Relaxed structures: ZrFe10Si2

One point defect at a time was put into ZrFe10Si2: Si vacancy; Fe-on-Si antisite; N interstitial. The perfect cell has 26 atoms. Its lattice was held, and the atoms relaxed.

ZrFe10Si2 (C2/m), spin-polarized, relaxed in r2SCAN:
{"group": "C2/m", "cell": {"a": 9.515, "b": 8.307, "c": 4.742, "beta": 119.9}, "sites": [["Fe", "4e", 0.25, 0.25, 0], ["Fe", "4f", 0.25, 0.25, 0.5], ["Fe", "4g", 0, 0.3583, 0], ["Fe", "4i", 0.1465, 0.5, 0.6463], ["Fe", "4i", 0.2024, 0, 0.7023], ["Si", "4h", 0, 0.2291, 0.5], ["Zr", "2a", 0, 0, 0]]}

A neutral Si vacancy in ZrFe10Si2 (C2/m), 26-atom cell, spin-polarized, relaxed in r2SCAN:
25
Lattice="-2.3712 4.1243 -4.1536 2.3712 -4.1243 -4.1536 -7.1137 -4.1243 4.1536" pbc="T T T"
Fe -0.064 0.012 -5.306
Fe -4.747 -2.47 -4.163
Fe 0.006 -2.44 -4.165
Fe -2.383 -1.217 -4.158
Fe -2.36 1.217 -4.158
Fe -4.742 -0.064 -2.946
Si 0 -4.124 -2.261
Fe -5.923 -6.063 -2.078
Fe -3.562 -6.077 -2.078
Fe -5.923 -2.171 -2.078
Fe -3.562 -2.186 -2.078
Fe -1.185 -2.051 -2.091
Fe -3.557 2.051 -2.091
Si -7.114 0 -1.873
Si -2.371 0 -1.93
Fe -2.307 -4.137 -1.152
Fe -4.727 -5.323 0.022
Fe -4.758 -2.925 0.022
Fe -7.109 -1.655 -0.009
Fe -2.377 -1.685 -0.012
Zr -4.707 -0.015 -0.028
Zr -0.035 0.015 -0.028
Fe -7.114 -4.06 1.208
Fe -5.932 -6.167 2.06
Fe -3.553 -2.081 2.06

A neutral Si vacancy in ZrFe10Si2 (C2/m), 26-atom cell, spin-polarized, relaxed in PBEsol (doubtful: it relaxed to a cell whose proportions differ from the given one's by over 8%):
25
Lattice="-2.3096 4.0242 -4.073 2.3096 -4.0242 -4.073 -6.9287 -4.0242 4.073" pbc="T T T"
Fe -0.012 -0.002 -5.203
Zr -6.925 -4.016 -4.07
Fe -4.619 -2.412 -4.068
Fe 0.003 -2.371 -4.083
Fe -2.322 -1.193 -4.072
Fe -2.297 1.193 -4.072
Fe -4.625 -0.033 -2.926
Si 0 -4.024 -2.195
Fe -5.746 -5.964 -2.032
Fe -3.488 -5.963 -2.032
Fe -5.75 -2.086 -2.032
Fe -3.492 -2.085 -2.032
Fe -8.072 -2.012 -2.044
Fe -1.158 -2.009 -2.044
Fe -3.461 2.009 -2.044
Si -6.929 0 -1.868
Si -2.31 0 -1.892
Fe -2.298 -4.022 -1.13
Fe -4.603 -5.206 -0.014
Fe -4.635 -2.843 -0.014
Fe -2.313 -1.653 -0.01
Fe -6.929 -1.612 0.004
Zr -4.623 -0.008 0.003
Fe -6.923 -3.992 1.147
Fe -3.476 -2.012 2.029

A neutral Fe-on-Si antisite in ZrFe10Si2 (C2/m), 26-atom cell, spin-polarized, relaxed in r2SCAN:
26
Lattice="-2.3712 4.1243 -4.1536 2.3712 -4.1243 -4.1536 -7.1137 -4.1243 4.1536" pbc="T T T"
Fe -0.009 -0.001 -5.33
Zr 2.361 -4.121 -4.153
Fe -0.004 -2.448 -4.152
Fe -2.365 -1.204 -4.162
Fe -2.378 1.204 -4.162
Fe -4.737 -2.44 -4.144
Fe -4.764 0.008 -2.971
Si 0 -4.124 -2.263
Fe -4.742 -4.124 -2.246
Fe -1.184 -6.183 -2.077
Fe -1.185 -2.061 -2.077
Fe 1.184 -2.066 -2.077
Fe -5.927 -2.044 -2.076
Fe -3.555 -2.041 -2.076
Fe -1.188 2.041 -2.076
Fe -3.557 2.061 -2.077
Si -7.114 0 -1.891
Si -2.371 0 -1.908
Fe -2.363 -4.123 -1.176
Fe -4.748 -5.321 -0.01
Fe -4.737 -2.928 -0.01
Fe -7.119 -1.684 0.01
Fe -2.368 -1.677 0.001
Zr -4.732 -0.004 0
Fe -7.093 -4.132 1.182
Fe -5.929 -2.081 2.077

A neutral Fe-on-Si antisite in ZrFe10Si2 (C2/m), 26-atom cell, spin-polarized, relaxed in PBEsol (doubtful: it relaxed to a cell whose proportions differ from the given one's by over 8%):
26
Lattice="-2.3096 4.0242 -4.073 2.3096 -4.0242 -4.073 -6.9287 -4.0242 4.073" pbc="T T T"
Fe -1.15 -2.007 -6.109
Fe -0.012 0 -5.216
Zr -2.33 -4.022 -4.071
Fe -4.618 -2.358 -4.076
Fe -0.002 -2.385 -4.079
Fe -2.315 -1.188 -4.075
Fe -2.304 1.188 -4.075
Fe -4.616 0.006 -2.926
Fe -0.003 -0.006 -2.926
Fe -4.619 -4.024 -2.178
Si 0 -4.024 -2.202
Fe -5.76 -6.043 -2.027
Fe -5.764 -2.008 -2.036
Fe -3.479 -2.006 -2.027
Fe -1.16 -2.017 -2.036
Si -6.929 0 -1.865
Si -2.31 0 -1.88
Fe -2.298 -4.024 -1.143
Fe -4.618 -5.208 -0.004
Fe -4.62 -2.84 -0.004
Fe -6.929 -1.666 -0.003
Fe -2.307 -1.639 -0.006
Zr -9.218 -0.002 0.002
Fe -5.766 -6.045 2.025
Fe -5.784 -2.016 2.037
Fe -3.472 -2.003 2.025

A neutral N interstitial in ZrFe10Si2 (C2/m), 26-atom cell, spin-polarized, relaxed in r2SCAN:
27
Lattice="-2.3712 4.1243 -4.1536 2.3712 -4.1243 -4.1536 -7.1137 -4.1243 4.1536" pbc="T T T"
Fe -0.003 -0.014 -5.375
Zr -2.463 -4.056 -4.2
Fe -0.049 -2.463 -4.2
Fe -4.78 -2.402 -4.2
Fe -2.27 -1.248 -4.2
Fe -2.04 1.149 -4.2
N -3.878 1.227 -4.2
Fe -4.892 0.011 -3.024
Fe -0.003 -0.014 -3.025
Si -4.799 -4.076 -2.306
Si 0.029 -4.114 -2.327
Fe -3.61 -1.995 -2.153
Fe -3.577 2.04 -2.249
Fe -1.239 -6.12 -2.093
Fe -5.969 -2.018 -2.124
Fe 1.171 -2.039 -2.147
Fe -1.201 2.085 -2.1
Fe -1.206 -2.085 -1.997
Si -7.17 0.048 -1.94
Si -2.342 0.01 -1.919
Fe -2.52 -4.113 -1.222
Zr -4.752 -8.16 -0.046
Fe -4.793 -5.28 -0.046
Fe -4.824 -2.856 -0.046
Fe -7.121 -1.603 -0.046
Fe -2.562 -1.43 -0.046
Fe -5.969 -2.018 2.031

A neutral N interstitial in ZrFe10Si2 (C2/m), 26-atom cell, spin-polarized, relaxed in PBEsol (doubtful: it relaxed to a cell whose proportions differ from the given one's by over 8%):
27
Lattice="-2.3096 4.0242 -4.073 2.3096 -4.0242 -4.073 -6.9287 -4.0242 4.073" pbc="T T T"
Fe -0.003 -0.013 -5.262
Zr -2.395 -3.971 -4.118
Fe -4.661 -2.356 -4.118
Fe -0.061 -2.427 -4.118
Fe -2.209 -1.232 -4.118
Fe -2.084 1.127 -4.118
Fe -4.727 -0.024 -2.954
Fe -0.003 -0.013 -2.975
Si -4.647 -3.989 -2.228
Si 0.033 -4.01 -2.213
Fe -3.485 1.98 -2.24
Fe -5.818 -1.993 -2.072
Fe -3.511 -1.958 -2.115
Fe 1.135 -1.982 -2.09
Fe -1.174 2.042 -2.073
Fe -1.202 -5.982 -2.049
Si -2.277 0.015 -1.951
Fe -1.175 -2.044 -1.924
Si -6.957 0.035 -1.935
Fe -2.417 -4.048 -1.209
Zr -4.604 -7.978 -0.045
Fe -4.654 -5.172 -0.045
Fe -4.667 -2.804 -0.045
N -1.604 -2.747 -0.045
Fe -6.941 -1.593 -0.045
Fe -2.443 -1.176 -0.045
Fe -5.818 -1.993 1.982
